Relaxed structures from a DFT study of the reaction SiH2* → SiH* + H* (decomposition of an adsorbed fragment; the group's H moves to a surface Si atom that is two bonds from its site) bridging the two atoms of one dimer (Si and Si) on otherwise clean Si(001)-2×1, with one Ge atom just under the site

They can include metastable forms and reference structures, such as a clean host or a free molecule. Learned potentials proposed many of the starting structures, and made any amorphous part.

A slab (GeH34Si112), relaxed in r2SCAN+rVV10 with the first 64 atoms held:
147
Lattice="15.3748 0 0 0 15.3748 0 0 0 25" pbc="T T F"
H 1.922 0.789 6
H 5.766 0.789 6
H 9.609 0.789 6
H 13.453 0.789 6
H 1.922 3.055 6
H 5.766 3.055 6
H 9.609 3.055 6
H 13.453 3.055 6
H 1.922 4.633 6
H 5.766 4.633 6
H 9.609 4.633 6
H 13.453 4.633 6
H 1.922 6.899 6
H 5.766 6.899 6
H 9.609 6.899 6
H 13.453 6.899 6
H 1.922 8.476 6
H 5.766 8.476 6
H 9.609 8.476 6
H 13.453 8.476 6
H 1.922 10.742 6
H 5.766 10.742 6
H 9.609 10.742 6
H 13.453 10.742 6
H 1.922 12.32 6
H 5.766 12.32 6
H 9.609 12.32 6
H 13.453 12.32 6
H 1.922 14.586 6
H 5.766 14.586 6
H 9.609 14.586 6
H 13.453 14.586 6
Si 1.922 1.922 6.968
Si 5.766 1.922 6.968
Si 9.609 1.922 6.968
Si 13.453 1.922 6.968
Si 1.922 5.766 6.968
Si 5.766 5.766 6.968
Si 9.609 5.766 6.968
Si 13.453 5.766 6.968
Si 1.922 9.609 6.968
Si 5.766 9.609 6.968
Si 9.609 9.609 6.968
Si 13.453 9.609 6.968
Si 1.922 13.453 6.968
Si 5.766 13.453 6.968
Si 9.609 13.453 6.968
Si 13.453 13.453 6.968
Si 0 1.922 8.327
Si 3.844 1.922 8.327
Si 7.687 1.922 8.327
Si 11.531 1.922 8.327
Si 0 5.766 8.327
Si 3.844 5.766 8.327
Si 7.687 5.766 8.327
Si 11.531 5.766 8.327
Si 0 9.609 8.327
Si 3.844 9.609 8.327
Si 7.687 9.609 8.327
Si 11.531 9.609 8.327
Si 0 13.453 8.327
Si 3.844 13.453 8.327
Si 7.687 13.453 8.327
Si 11.531 13.453 8.327
Si 3.909 0.001 9.682
Si 7.674 0.001 9.687
Si 11.595 0 9.683
Si 15.359 0 9.686
Si 3.861 3.841 9.682
Si 7.629 3.843 9.686
Si 11.549 3.84 9.681
Si 15.314 3.841 9.678
Si 3.906 7.689 9.684
Si 7.667 7.686 9.688
Si 11.581 7.688 9.687
Si 15.354 7.688 9.687
Si 3.865 11.532 9.684
Si 7.629 11.532 9.684
Si 11.55 11.534 9.68
Si 15.317 11.534 9.679
Si 9.643 0.001 10.947
Si 1.892 3.841 10.938
Si 9.587 3.839 10.945
Si 1.949 7.687 10.94
Si 1.895 11.531 10.94
Si 9.588 11.531 10.94
Si 1.954 15.373 10.941
Si 9.629 7.687 10.956
Si 5.796 0.003 11.142
Si 13.482 -0.001 11.143
Si 5.735 3.841 11.14
Si 13.428 3.835 11.132
Si 5.789 7.693 11.149
Si 13.471 7.687 11.142
Si 5.74 11.531 11.142
Si 13.429 11.541 11.129
Si 1.922 1.921 12.267
Si 9.612 1.921 12.28
Si 1.912 5.763 12.264
Si 9.592 5.757 12.264
Si 1.924 9.609 12.267
Si 9.582 9.618 12.269
Si 1.923 13.451 12.269
Si 9.61 13.451 12.27
Si 5.733 5.761 12.541
Si 13.464 5.753 12.537
Si 13.469 9.623 12.533
Si 5.765 13.456 12.548
Si 5.767 1.922 12.554
Si 13.455 1.92 12.551
Si 5.775 9.619 12.561
Si 13.452 13.452 12.553
Si 3.735 1.817 13.804
Si 11.433 1.794 13.817
Si 0.108 2.029 13.803
Si 7.794 2.018 13.816
Si 0.105 5.651 13.803
Ge 7.782 5.665 13.825
Si 11.427 5.764 13.766
Si 3.719 5.876 13.801
Si 3.739 9.506 13.802
Si 11.431 9.608 13.763
Si 0.11 9.723 13.802
Si 7.813 9.72 13.804
Si 0.108 13.342 13.804
Si 7.792 13.354 13.802
Si 3.738 13.562 13.806
Si 11.423 13.572 13.811
Si 2.842 3.845 14.54
Si 0.986 7.688 14.532
Si 2.851 11.533 14.54
Si 0.992 15.373 14.539
Si 8.69 15.372 14.535
Si 10.494 3.779 14.564
Si 10.485 11.582 14.558
Si 8.346 7.722 14.917
Si 10.777 7.69 14.928
Si 3.215 0.002 15.264
Si 0.619 3.84 15.269
Si 8.287 3.801 15.314
Si 3.207 7.692 15.261
Si 0.625 11.532 15.271
Si 8.271 11.544 15.266
Si 10.911 15.369 15.282
Si 9.555 7.708 16.901
H 9.574 6.462 17.706
H 9.614 8.931 17.739

A slab (GeH34Si112), relaxed in r2SCAN+rVV10 with the first 64 atoms held:
147
Lattice="15.3748 0 0 0 15.3748 0 0 0 25" pbc="T T F"
H 1.922 0.789 6
H 5.766 0.789 6
H 9.609 0.789 6
H 13.453 0.789 6
H 1.922 3.055 6
H 5.766 3.055 6
H 9.609 3.055 6
H 13.453 3.055 6
H 1.922 4.633 6
H 5.766 4.633 6
H 9.609 4.633 6
H 13.453 4.633 6
H 1.922 6.899 6
H 5.766 6.899 6
H 9.609 6.899 6
H 13.453 6.899 6
H 1.922 8.476 6
H 5.766 8.476 6
H 9.609 8.476 6
H 13.453 8.476 6
H 1.922 10.742 6
H 5.766 10.742 6
H 9.609 10.742 6
H 13.453 10.742 6
H 1.922 12.32 6
H 5.766 12.32 6
H 9.609 12.32 6
H 13.453 12.32 6
H 1.922 14.586 6
H 5.766 14.586 6
H 9.609 14.586 6
H 13.453 14.586 6
Si 1.922 1.922 6.968
Si 5.766 1.922 6.968
Si 9.609 1.922 6.968
Si 13.453 1.922 6.968
Si 1.922 5.766 6.968
Si 5.766 5.766 6.968
Si 9.609 5.766 6.968
Si 13.453 5.766 6.968
Si 1.922 9.609 6.968
Si 5.766 9.609 6.968
Si 9.609 9.609 6.968
Si 13.453 9.609 6.968
Si 1.922 13.453 6.968
Si 5.766 13.453 6.968
Si 9.609 13.453 6.968
Si 13.453 13.453 6.968
Si 0 1.922 8.327
Si 3.844 1.922 8.327
Si 7.687 1.922 8.327
Si 11.531 1.922 8.327
Si 0 5.766 8.327
Si 3.844 5.766 8.327
Si 7.687 5.766 8.327
Si 11.531 5.766 8.327
Si 0 9.609 8.327
Si 3.844 9.609 8.327
Si 7.687 9.609 8.327
Si 11.531 9.609 8.327
Si 0 13.453 8.327
Si 3.844 13.453 8.327
Si 7.687 13.453 8.327
Si 11.531 13.453 8.327
Si 3.863 0 9.688
Si 7.624 0 9.683
Si 11.547 0 9.685
Si 15.313 0 9.68
Si 3.9 3.84 9.677
Si 7.669 3.842 9.683
Si 11.59 3.842 9.684
Si 15.355 3.843 9.683
Si 3.86 7.689 9.686
Si 7.637 7.686 9.689
Si 11.551 7.688 9.687
Si 15.308 7.688 9.685
Si 3.905 11.533 9.679
Si 7.671 11.534 9.682
Si 11.592 11.532 9.683
Si 15.358 11.532 9.683
Si 1.892 0.001 10.942
Si 9.578 0 10.943
Si 1.949 3.844 10.939
Si 9.633 3.843 10.944
Si 1.889 7.689 10.941
Si 1.953 11.533 10.939
Si 9.635 11.533 10.941
Si 9.591 7.687 10.957
Si 5.741 0.001 11.148
Si 13.428 -0.001 11.137
Si 5.786 3.83 11.129
Si 13.48 3.845 11.14
Si 5.742 7.69 11.138
Si 5.792 11.54 11.133
Si 13.482 11.531 11.138
Si 13.425 7.687 11.151
Si 1.923 1.924 12.267
Si 9.616 1.921 12.27
Si 1.909 5.765 12.266
Si 9.657 5.758 12.266
Si 1.922 9.612 12.267
Si 9.647 9.618 12.266
Si 1.925 13.453 12.267
Si 9.615 13.454 12.27
Si 13.459 1.919 12.543
Si 5.715 5.752 12.521
Si 5.753 9.62 12.539
Si 13.459 13.454 12.545
Si 5.771 1.922 12.561
Si 13.447 5.757 12.557
Si 13.45 9.619 12.555
Si 5.771 13.452 12.557
Si 0.107 1.814 13.803
Si 7.805 1.79 13.815
Si 3.737 2.03 13.805
Si 11.438 2.019 13.8
Si 3.717 5.65 13.803
Si 11.418 5.67 13.804
Ge 7.766 5.761 13.795
Si 0.099 5.869 13.804
Si 0.105 9.503 13.801
Si 7.798 9.616 13.761
Si 3.734 9.721 13.805
Si 11.418 9.709 13.799
Si 3.74 13.343 13.806
Si 11.435 13.353 13.803
Si 0.109 13.557 13.802
Si 7.802 13.575 13.814
Si 10.545 -0.001 14.538
Si 0.987 3.842 14.542
Si 2.849 7.688 14.532
Si 0.993 11.528 14.538
Si 8.744 11.587 14.549
Si 2.851 15.373 14.533
Si 8.762 3.764 14.576
Si 8.485 7.72 14.94
Si 10.909 7.693 14.892
Si 3.212 3.839 15.27
Si 10.98 3.834 15.267
Si 0.628 7.686 15.257
Si 3.218 11.532 15.269
Si 10.957 11.537 15.26
Si 0.629 15.372 15.26
Si 8.323 15.369 15.282
Si 9.729 7.701 16.898
H 9.691 6.453 17.699
H 9.723 8.92 17.743

A slab (GeH34Si112), relaxed in r2SCAN+rVV10 with the first 64 atoms held:
147
Lattice="15.3748 0 0 0 15.3748 0 0 0 25" pbc="T T F"
H 1.922 0.789 6
H 5.766 0.789 6
H 9.609 0.789 6
H 13.453 0.789 6
H 1.922 3.055 6
H 5.766 3.055 6
H 9.609 3.055 6
H 13.453 3.055 6
H 1.922 4.633 6
H 5.766 4.633 6
H 9.609 4.633 6
H 13.453 4.633 6
H 1.922 6.899 6
H 5.766 6.899 6
H 9.609 6.899 6
H 13.453 6.899 6
H 1.922 8.476 6
H 5.766 8.476 6
H 9.609 8.476 6
H 13.453 8.476 6
H 1.922 10.742 6
H 5.766 10.742 6
H 9.609 10.742 6
H 13.453 10.742 6
H 1.922 12.32 6
H 5.766 12.32 6
H 9.609 12.32 6
H 13.453 12.32 6
H 1.922 14.586 6
H 5.766 14.586 6
H 9.609 14.586 6
H 13.453 14.586 6
Si 1.922 1.922 6.968
Si 5.766 1.922 6.968
Si 9.609 1.922 6.968
Si 13.453 1.922 6.968
Si 1.922 5.766 6.968
Si 5.766 5.766 6.968
Si 9.609 5.766 6.968
Si 13.453 5.766 6.968
Si 1.922 9.609 6.968
Si 5.766 9.609 6.968
Si 9.609 9.609 6.968
Si 13.453 9.609 6.968
Si 1.922 13.453 6.968
Si 5.766 13.453 6.968
Si 9.609 13.453 6.968
Si 13.453 13.453 6.968
Si 0 1.922 8.327
Si 3.844 1.922 8.327
Si 7.687 1.922 8.327
Si 11.531 1.922 8.327
Si 0 5.766 8.327
Si 3.844 5.766 8.327
Si 7.687 5.766 8.327
Si 11.531 5.766 8.327
Si 0 9.609 8.327
Si 3.844 9.609 8.327
Si 7.687 9.609 8.327
Si 11.531 9.609 8.327
Si 0 13.453 8.327
Si 3.844 13.453 8.327
Si 7.687 13.453 8.327
Si 11.531 13.453 8.327
Si 3.879 -0.001 9.694
Si 7.654 0 9.696
Si 15.329 0 9.674
Si 3.887 3.839 9.668
Si 7.658 3.85 9.686
Si 11.57 3.848 9.696
Si 15.347 3.84 9.685
Si 3.871 7.687 9.685
Si 7.649 7.686 9.696
Si 11.559 7.689 9.682
Si 15.327 7.687 9.67
Si 3.888 11.533 9.671
Si 7.653 11.53 9.678
Si 11.566 11.531 9.697
Si 15.344 11.534 9.687
Si 11.57 15.372 9.678
Si 1.942 3.839 10.938
Si 1.9 7.688 10.936
Si 1.941 11.532 10.938
Si 1.903 15.372 10.94
Si 9.622 0.001 10.952
Si 9.608 3.865 10.972
Si 9.61 7.708 10.969
Si 9.595 11.548 10.961
Si 5.762 3.825 11.114
Si 13.466 3.829 11.141
Si 5.751 7.68 11.142
Si 13.448 7.69 11.116
Si 5.766 11.534 11.115
Si 13.465 11.545 11.144
Si 13.453 15.368 11.125
Si 5.765 15.369 11.155
Si 1.926 1.919 12.268
Si 9.622 1.93 12.276
Si 1.913 5.764 12.257
Si 9.609 5.804 12.311
Si 1.921 9.609 12.262
Si 9.613 9.627 12.296
Si 1.924 13.451 12.27
Si 9.64 13.463 12.294
Si 13.46 1.902 12.544
Si 5.711 5.733 12.513
Si 13.486 5.765 12.515
Si 5.745 9.62 12.519
Si 13.474 9.608 12.521
Si 5.766 13.434 12.549
Si 5.768 1.924 12.552
Si 13.447 13.468 12.557
Si 0.109 1.802 13.801
Si 11.444 1.782 13.805
Si 3.74 2.029 13.802
Si 7.803 1.983 13.796
Si 3.716 5.645 13.796
Ge 7.729 5.649 13.827
Si 11.488 5.79 13.791
Si 0.111 5.873 13.797
Si 0.109 9.501 13.795
Si 3.734 9.719 13.796
Si 7.759 9.659 13.772
Si 11.456 9.654 13.761
Si 3.74 13.335 13.803
Si 7.789 13.34 13.81
Si 11.424 13.509 13.808
Si 0.105 13.564 13.8
Si 0.982 3.835 14.531
Si 10.551 3.795 14.543
Si 2.854 7.686 14.525
Si 0.987 11.533 14.532
Si 8.711 15.339 14.531
Si 2.866 15.369 14.535
Si 8.26 7.705 14.893
Si 10.878 7.731 14.95
Si 10.851 11.556 14.991
Si 8.44 11.484 15.093
Si 8.339 3.784 15.245
Si 10.928 15.344 15.25
Si 3.203 3.838 15.264
Si 0.631 7.688 15.256
Si 3.211 11.526 15.263
Si 0.643 15.369 15.262
H 11.422 11.528 16.369
Si 9.539 7.776 16.824
H 9.566 6.277 17.054

A slab (GeH34Si112), relaxed in r2SCAN+rVV10 with the first 64 atoms held:
147
Lattice="15.3748 0 0 0 15.3748 0 0 0 25" pbc="T T F"
H 1.922 0.789 6
H 5.766 0.789 6
H 9.609 0.789 6
H 13.453 0.789 6
H 1.922 3.055 6
H 5.766 3.055 6
H 9.609 3.055 6
H 13.453 3.055 6
H 1.922 4.633 6
H 5.766 4.633 6
H 9.609 4.633 6
H 13.453 4.633 6
H 1.922 6.899 6
H 5.766 6.899 6
H 9.609 6.899 6
H 13.453 6.899 6
H 1.922 8.476 6
H 5.766 8.476 6
H 9.609 8.476 6
H 13.453 8.476 6
H 1.922 10.742 6
H 5.766 10.742 6
H 9.609 10.742 6
H 13.453 10.742 6
H 1.922 12.32 6
H 5.766 12.32 6
H 9.609 12.32 6
H 13.453 12.32 6
H 1.922 14.586 6
H 5.766 14.586 6
H 9.609 14.586 6
H 13.453 14.586 6
Si 1.922 1.922 6.968
Si 5.766 1.922 6.968
Si 9.609 1.922 6.968
Si 13.453 1.922 6.968
Si 1.922 5.766 6.968
Si 5.766 5.766 6.968
Si 9.609 5.766 6.968
Si 13.453 5.766 6.968
Si 1.922 9.609 6.968
Si 5.766 9.609 6.968
Si 9.609 9.609 6.968
Si 13.453 9.609 6.968
Si 1.922 13.453 6.968
Si 5.766 13.453 6.968
Si 9.609 13.453 6.968
Si 13.453 13.453 6.968
Si 0 1.922 8.327
Si 3.844 1.922 8.327
Si 7.687 1.922 8.327
Si 11.531 1.922 8.327
Si 0 5.766 8.327
Si 3.844 5.766 8.327
Si 7.687 5.766 8.327
Si 11.531 5.766 8.327
Si 0 9.609 8.327
Si 3.844 9.609 8.327
Si 7.687 9.609 8.327
Si 11.531 9.609 8.327
Si 0 13.453 8.327
Si 3.844 13.453 8.327
Si 7.687 13.453 8.327
Si 11.531 13.453 8.327
Si 3.876 0.001 9.691
Si 7.654 0.001 9.695
Si 15.328 0 9.674
Si 3.889 3.84 9.671
Si 7.655 3.847 9.684
Si 11.566 3.844 9.696
Si 15.345 3.84 9.687
Si 3.872 7.687 9.688
Si 7.649 7.686 9.697
Si 11.558 7.689 9.682
Si 15.325 7.687 9.672
Si 3.89 11.531 9.672
Si 7.654 11.53 9.675
Si 11.573 11.532 9.69
Si 15.344 11.533 9.688
Si 11.569 15.373 9.678
Si 1.902 0 10.94
Si 1.941 3.841 10.939
Si 1.899 7.688 10.937
Si 1.942 11.532 10.938
Si 9.604 11.533 10.944
Si 9.622 0.001 10.955
Si 9.603 3.86 10.969
Si 9.611 7.699 10.968
Si 5.762 0.006 11.15
Si 5.765 3.835 11.121
Si 13.462 3.83 11.143
Si 5.753 7.681 11.148
Si 13.445 7.687 11.12
Si 5.771 11.529 11.117
Si 13.464 11.539 11.147
Si 13.451 15.37 11.127
Si 1.924 1.921 12.269
Si 9.617 1.927 12.283
Si 1.913 5.765 12.261
Si 9.6 5.789 12.305
Si 1.921 9.609 12.264
Si 9.614 9.625 12.283
Si 9.646 13.447 12.272
Si 1.922 13.452 12.266
Si 13.457 1.904 12.548
Si 5.727 5.741 12.531
Si 13.475 5.764 12.522
Si 5.751 9.62 12.533
Si 13.465 9.602 12.531
Si 5.749 13.443 12.53
Si 5.77 1.932 12.556
Si 13.448 13.466 12.554
Si 0.107 1.804 13.803
Si 11.44 1.793 13.814
Si 3.739 2.035 13.804
Si 7.798 2.024 13.816
Si 3.72 5.649 13.797
Ge 7.752 5.676 13.842
Si 11.468 5.788 13.786
Si 0.106 5.873 13.797
Si 0.106 9.497 13.797
Si 7.78 9.627 13.771
Si 11.438 9.624 13.767
Si 3.733 9.719 13.8
Si 3.735 13.34 13.801
Si 7.781 13.408 13.765
Si 11.419 13.514 13.804
Si 0.105 13.562 13.798
Si 2.863 0.001 14.534
Si 8.718 0.014 14.535
Si 0.979 3.838 14.533
Si 2.852 7.686 14.53
Si 0.985 11.53 14.53
Si 10.532 3.797 14.557
Si 8.317 7.703 14.969
Si 10.855 7.71 14.978
Si 8.48 11.522 14.956
Si 10.876 11.553 14.991
Si 10.931 15.347 15.25
Si 3.201 3.844 15.264
Si 8.325 3.809 15.288
Si 0.628 7.686 15.258
Si 3.208 11.529 15.262
Si 0.642 15.369 15.261
H 11.39 11.532 16.391
Si 9.584 7.732 16.92
H 9.585 6.226 17.095

A slab (GeH34Si112), relaxed in r2SCAN+rVV10 with the first 64 atoms held:
147
Lattice="15.3748 0 0 0 15.3748 0 0 0 25" pbc="T T F"
H 1.922 0.789 6
H 5.766 0.789 6
H 9.609 0.789 6
H 13.453 0.789 6
H 1.922 3.055 6
H 5.766 3.055 6
H 9.609 3.055 6
H 13.453 3.055 6
H 1.922 4.633 6
H 5.766 4.633 6
H 9.609 4.633 6
H 13.453 4.633 6
H 1.922 6.899 6
H 5.766 6.899 6
H 9.609 6.899 6
H 13.453 6.899 6
H 1.922 8.476 6
H 5.766 8.476 6
H 9.609 8.476 6
H 13.453 8.476 6
H 1.922 10.742 6
H 5.766 10.742 6
H 9.609 10.742 6
H 13.453 10.742 6
H 1.922 12.32 6
H 5.766 12.32 6
H 9.609 12.32 6
H 13.453 12.32 6
H 1.922 14.586 6
H 5.766 14.586 6
H 9.609 14.586 6
H 13.453 14.586 6
Si 1.922 1.922 6.968
Si 5.766 1.922 6.968
Si 9.609 1.922 6.968
Si 13.453 1.922 6.968
Si 1.922 5.766 6.968
Si 5.766 5.766 6.968
Si 9.609 5.766 6.968
Si 13.453 5.766 6.968
Si 1.922 9.609 6.968
Si 5.766 9.609 6.968
Si 9.609 9.609 6.968
Si 13.453 9.609 6.968
Si 1.922 13.453 6.968
Si 5.766 13.453 6.968
Si 9.609 13.453 6.968
Si 13.453 13.453 6.968
Si 0 1.922 8.327
Si 3.844 1.922 8.327
Si 7.687 1.922 8.327
Si 11.531 1.922 8.327
Si 0 5.766 8.327
Si 3.844 5.766 8.327
Si 7.687 5.766 8.327
Si 11.531 5.766 8.327
Si 0 9.609 8.327
Si 3.844 9.609 8.327
Si 7.687 9.609 8.327
Si 11.531 9.609 8.327
Si 0 13.453 8.327
Si 3.844 13.453 8.327
Si 7.687 13.453 8.327
Si 11.531 13.453 8.327
Si 3.864 0.003 9.684
Si 3.917 3.849 9.691
Si 15.36 3.841 9.683
Si 7.677 3.851 9.699
Si 11.577 3.851 9.701
Si 3.851 7.681 9.678
Si 7.617 7.674 9.674
Si 11.544 7.678 9.681
Si 15.314 7.68 9.673
Si 3.899 11.537 9.673
Si 7.655 11.546 9.667
Si 11.6 11.539 9.666
Si 15.369 11.542 9.673
Si 7.654 15.364 9.708
Si 11.551 15.369 9.697
Si 15.304 15.367 9.695
Si 1.893 0.002 10.941
Si 1.956 3.841 10.94
Si 9.57 7.645 10.927
Si 1.887 7.686 10.939
Si 1.953 11.535 10.939
Si 9.632 11.58 10.889
Si 9.626 3.871 10.997
Si 9.615 15.341 11.003
Si 5.743 0.015 11.139
Si 13.482 3.827 11.139
Si 5.727 7.673 11.125
Si 13.433 7.665 11.123
Si 5.777 11.549 11.122
Si 13.493 11.557 11.11
Si 5.808 3.864 11.167
Si 13.413 15.345 11.172
Si 9.558 9.63 12.094
Si 1.929 1.922 12.271
Si 9.625 1.92 12.28
Si 1.924 5.764 12.263
Si 1.913 9.611 12.264
Si 1.919 13.456 12.267
Si 9.635 5.795 12.37
Si 9.628 13.402 12.358
Si 13.471 5.741 12.549
Si 5.717 9.604 12.486
Si 13.497 9.629 12.455
Si 5.757 13.471 12.538
Si 5.774 1.935 12.561
Si 13.459 1.905 12.555
Si 5.761 5.794 12.592
Si 13.424 13.413 12.612
Si 11.398 9.599 13.488
Si 7.779 9.663 13.599
Si 0.112 1.809 13.807
Si 7.813 1.851 13.804
Si 3.742 2.032 13.811
Si 11.434 1.973 13.809
Si 11.471 5.625 13.837
Si 3.724 5.662 13.812
Si 0.115 5.866 13.798
Si 0.093 9.504 13.794
Si 3.729 9.716 13.794
Si 3.736 13.349 13.798
Si 7.778 13.542 13.792
Si 0.108 13.554 13.807
Ge 7.788 5.914 14.013
Si 11.421 13.252 13.993
Si 2.856 0.001 14.542
Si 0.996 3.839 14.543
Si 2.836 7.694 14.535
Si 0.996 11.525 14.534
Si 8.755 3.834 14.613
Si 10.515 15.328 14.575
Si 11.007 7.726 14.774
Si 8.238 11.539 14.884
Si 8.648 8.01 15.003
Si 10.582 11.159 15.051
Si 8.297 0.003 15.206
Si 3.218 3.844 15.272
Si 10.976 3.793 15.269
Si 0.61 7.689 15.255
Si 3.22 11.53 15.256
Si 0.632 15.37 15.265
H 7.672 11.395 16.26
Si 10.258 9.113 16.493
H 10.277 8.985 17.984

A slab (GeH34Si112), relaxed in r2SCAN+rVV10 with the first 64 atoms held:
147
Lattice="15.3748 0 0 0 15.3748 0 0 0 25" pbc="T T F"
H 1.922 0.789 6
H 5.766 0.789 6
H 9.609 0.789 6
H 13.453 0.789 6
H 1.922 3.055 6
H 5.766 3.055 6
H 9.609 3.055 6
H 13.453 3.055 6
H 1.922 4.633 6
H 5.766 4.633 6
H 9.609 4.633 6
H 13.453 4.633 6
H 1.922 6.899 6
H 5.766 6.899 6
H 9.609 6.899 6
H 13.453 6.899 6
H 1.922 8.476 6
H 5.766 8.476 6
H 9.609 8.476 6
H 13.453 8.476 6
H 1.922 10.742 6
H 5.766 10.742 6
H 9.609 10.742 6
H 13.453 10.742 6
H 1.922 12.32 6
H 5.766 12.32 6
H 9.609 12.32 6
H 13.453 12.32 6
H 1.922 14.586 6
H 5.766 14.586 6
H 9.609 14.586 6
H 13.453 14.586 6
Si 1.922 1.922 6.968
Si 5.766 1.922 6.968
Si 9.609 1.922 6.968
Si 13.453 1.922 6.968
Si 1.922 5.766 6.968
Si 5.766 5.766 6.968
Si 9.609 5.766 6.968
Si 13.453 5.766 6.968
Si 1.922 9.609 6.968
Si 5.766 9.609 6.968
Si 9.609 9.609 6.968
Si 13.453 9.609 6.968
Si 1.922 13.453 6.968
Si 5.766 13.453 6.968
Si 9.609 13.453 6.968
Si 13.453 13.453 6.968
Si 0 1.922 8.327
Si 3.844 1.922 8.327
Si 7.687 1.922 8.327
Si 11.531 1.922 8.327
Si 0 5.766 8.327
Si 3.844 5.766 8.327
Si 7.687 5.766 8.327
Si 11.531 5.766 8.327
Si 0 9.609 8.327
Si 3.844 9.609 8.327
Si 7.687 9.609 8.327
Si 11.531 9.609 8.327
Si 0 13.453 8.327
Si 3.844 13.453 8.327
Si 7.687 13.453 8.327
Si 11.531 13.453 8.327
Si 7.655 0.011 9.708
Si 11.55 0.006 9.698
Si 15.304 0.008 9.695
Si 3.894 3.836 9.67
Si 7.653 3.829 9.668
Si 11.598 3.834 9.666
Si 15.364 3.833 9.673
Si 3.852 7.697 9.678
Si 7.617 7.699 9.674
Si 11.547 7.698 9.68
Si 15.315 7.695 9.674
Si 3.922 11.524 9.693
Si 7.678 11.524 9.699
Si 11.578 11.523 9.7
Si 15.363 11.534 9.684
Si 3.864 15.372 9.684
Si 1.948 3.841 10.938
Si 9.631 3.791 10.889
Si 1.888 7.691 10.939
Si 9.571 7.729 10.922
Si 1.961 11.534 10.941
Si 1.892 15.373 10.94
Si 9.614 0.036 11.006
Si 9.627 11.503 10.994
Si 5.77 3.82 11.116
Si 13.49 3.819 11.112
Si 5.727 7.708 11.125
Si 13.434 7.711 11.123
Si 13.485 11.55 11.136
Si 5.744 15.36 11.14
Si 13.412 0.028 11.174
Si 5.814 11.504 11.173
Si 9.57 5.744 12.084
Si 1.917 1.92 12.266
Si 1.902 5.765 12.261
Si 1.938 9.612 12.267
Si 1.93 13.454 12.272
Si 9.625 13.453 12.28
Si 9.627 1.974 12.365
Si 9.629 9.577 12.37
Si 5.755 1.904 12.541
Si 13.493 5.749 12.457
Si 5.679 5.767 12.463
Si 13.477 9.637 12.545
Si 13.422 1.962 12.614
Si 5.804 9.575 12.616
Si 5.775 13.438 12.558
Si 13.458 13.468 12.558
Si 11.393 5.78 13.489
Ge 7.752 5.724 13.61
Si 0.107 1.818 13.807
Si 7.776 1.83 13.799
Si 3.733 2.027 13.797
Si 3.713 5.658 13.79
Si 0.088 5.87 13.794
Si 0.122 9.509 13.797
Si 3.745 9.711 13.816
Si 11.475 9.758 13.829
Si 3.745 13.345 13.811
Si 11.431 13.403 13.81
Si 7.812 13.512 13.803
Si 0.114 13.563 13.808
Si 11.423 2.127 14
Si 7.831 9.462 13.975
Si 2.856 -0.001 14.542
Si 0.992 3.848 14.532
Si 2.837 7.686 14.535
Si 1.002 11.535 14.543
Si 10.517 0.049 14.577
Si 8.742 11.513 14.59
Si 11.006 7.662 14.765
Si 8.246 3.819 14.913
Si 8.642 7.429 15.01
Si 10.58 4.226 15.06
Si 8.299 15.361 15.203
Si 0.632 0.003 15.266
Si 3.215 3.845 15.256
Si 0.611 7.686 15.254
Si 3.224 11.531 15.27
Si 10.959 11.58 15.262
H 7.683 3.959 16.29
Si 10.25 6.297 16.492
H 10.274 6.435 17.983
